Relaxed crystal structures

ThRu2Si2 (I4/mmm), relaxed in PBEsol:
{"group": "I4/mmm", "cell": {"a": 4.177, "c": 9.69}, "sites": [["Th", "2a", 0, 0, 0], ["Ru", "4d", 0, 0.5, 0.25], ["Si", "4e", 0, 0, 0.3681]]}
